Relaxed surfaces of MgZnS2 (P-4m2)

Miller indices refer to the conventional cell with roughly a = 3.9 Å, c = 5.5 Å. A slab's termination, or an adsorbate's site, needn't be the most stable one. Unless it was free, the lattice is the bulk crystal's, which may come from another functional.

A (112) slab with H added as an adsorbate (1 H, 4 Mg, 8 S and 4 Zn atoms), relaxed in RPBE with the first 8 atoms held:
17
Lattice="5.6314 0 0 0 7.9721 0 0 0 20.3853" pbc="T T F"
S 4.341 1.962 5.814
S 4.203 6.062 5.866
Mg 5.411 4.042 6.359
Zn 5.354 7.971 6.427
Mg 2.914 1.992 7.803
Zn 2.92 5.997 7.837
S 1.53 4.045 8.028
S 1.487 7.936 7.965
S 4.283 2.062 9.913
Zn 0.017 3.97 9.917
S 4.325 5.973 9.871
Mg 0.11 0.082 10.083
Mg 2.605 6.086 11.567
S 1.595 3.848 11.819
Zn 3.099 1.494 12.055
S 1.295 7.929 12.231
H 0.745 4.031 12.86

A (112) slab with H added as an adsorbate (1 H, 4 Mg, 8 S and 4 Zn atoms, net moment 1 μB), relaxed in RPBE with the first 8 atoms held:
17
Lattice="5.6314 0 0 0 7.9721 0 0 0 20.3853" pbc="T T F"
S 4.341 1.962 5.814
S 4.203 6.062 5.866
Mg 5.411 4.042 6.359
Zn 5.354 7.971 6.427
Mg 2.914 1.992 7.803
Zn 2.92 5.997 7.837
S 1.53 4.045 8.028
S 1.487 7.936 7.965
S 4.253 2.04 9.934
Zn 5.605 3.944 9.893
S 4.347 5.981 9.854
Mg 0.139 0.107 10.089
Mg 2.602 6.071 11.511
S 1.53 3.872 11.781
Zn 3.092 1.661 12.202
S 1.39 7.956 12.189
H 0.694 4.067 12.828

A (112) slab with H added as an adsorbate (1 H, 4 Mg, 8 S and 4 Zn atoms, net moment 0.3 μB), relaxed in RPBE with the first 8 atoms held:
17
Lattice="5.6314 0 0 0 7.9721 0 0 0 20.3853" pbc="T T F"
S 4.341 1.962 5.814
S 4.203 6.062 5.866
Mg 5.411 4.042 6.359
Zn 5.354 7.971 6.427
Mg 2.914 1.992 7.803
Zn 2.92 5.997 7.837
S 1.53 4.045 8.028
S 1.487 7.936 7.965
S 4.303 2.075 9.902
Zn 0.025 4.011 9.95
S 4.299 5.987 9.863
Mg 0.153 0.085 10.063
Mg 2.579 6.018 11.596
H 2.065 3.107 11.697
Zn 3.612 0.839 11.957
S 1.19 4.074 12.06
S 1.39 0.042 12.196

A (112) slab (4 Mg, 8 S and 4 Zn atoms), relaxed in RPBE with the first 8 atoms held:
16
Lattice="5.6314 0 0 0 7.9721 0 0 0 20.3853" pbc="T T F"
S 4.341 1.962 5.814
S 4.203 6.062 5.866
Mg 5.411 4.042 6.359
Zn 5.354 7.971 6.427
Mg 2.914 1.992 7.803
Zn 2.92 5.997 7.837
S 1.53 4.045 8.028
S 1.487 7.936 7.965
S 4.302 2.06 9.917
S 4.346 5.951 9.856
Zn 0.103 3.998 10.048
Mg 0.098 0.032 10.078
Zn 2.535 2.024 11.453
Mg 2.595 5.953 11.528
S 1.385 3.932 12.018
S 1.524 0.061 12.069
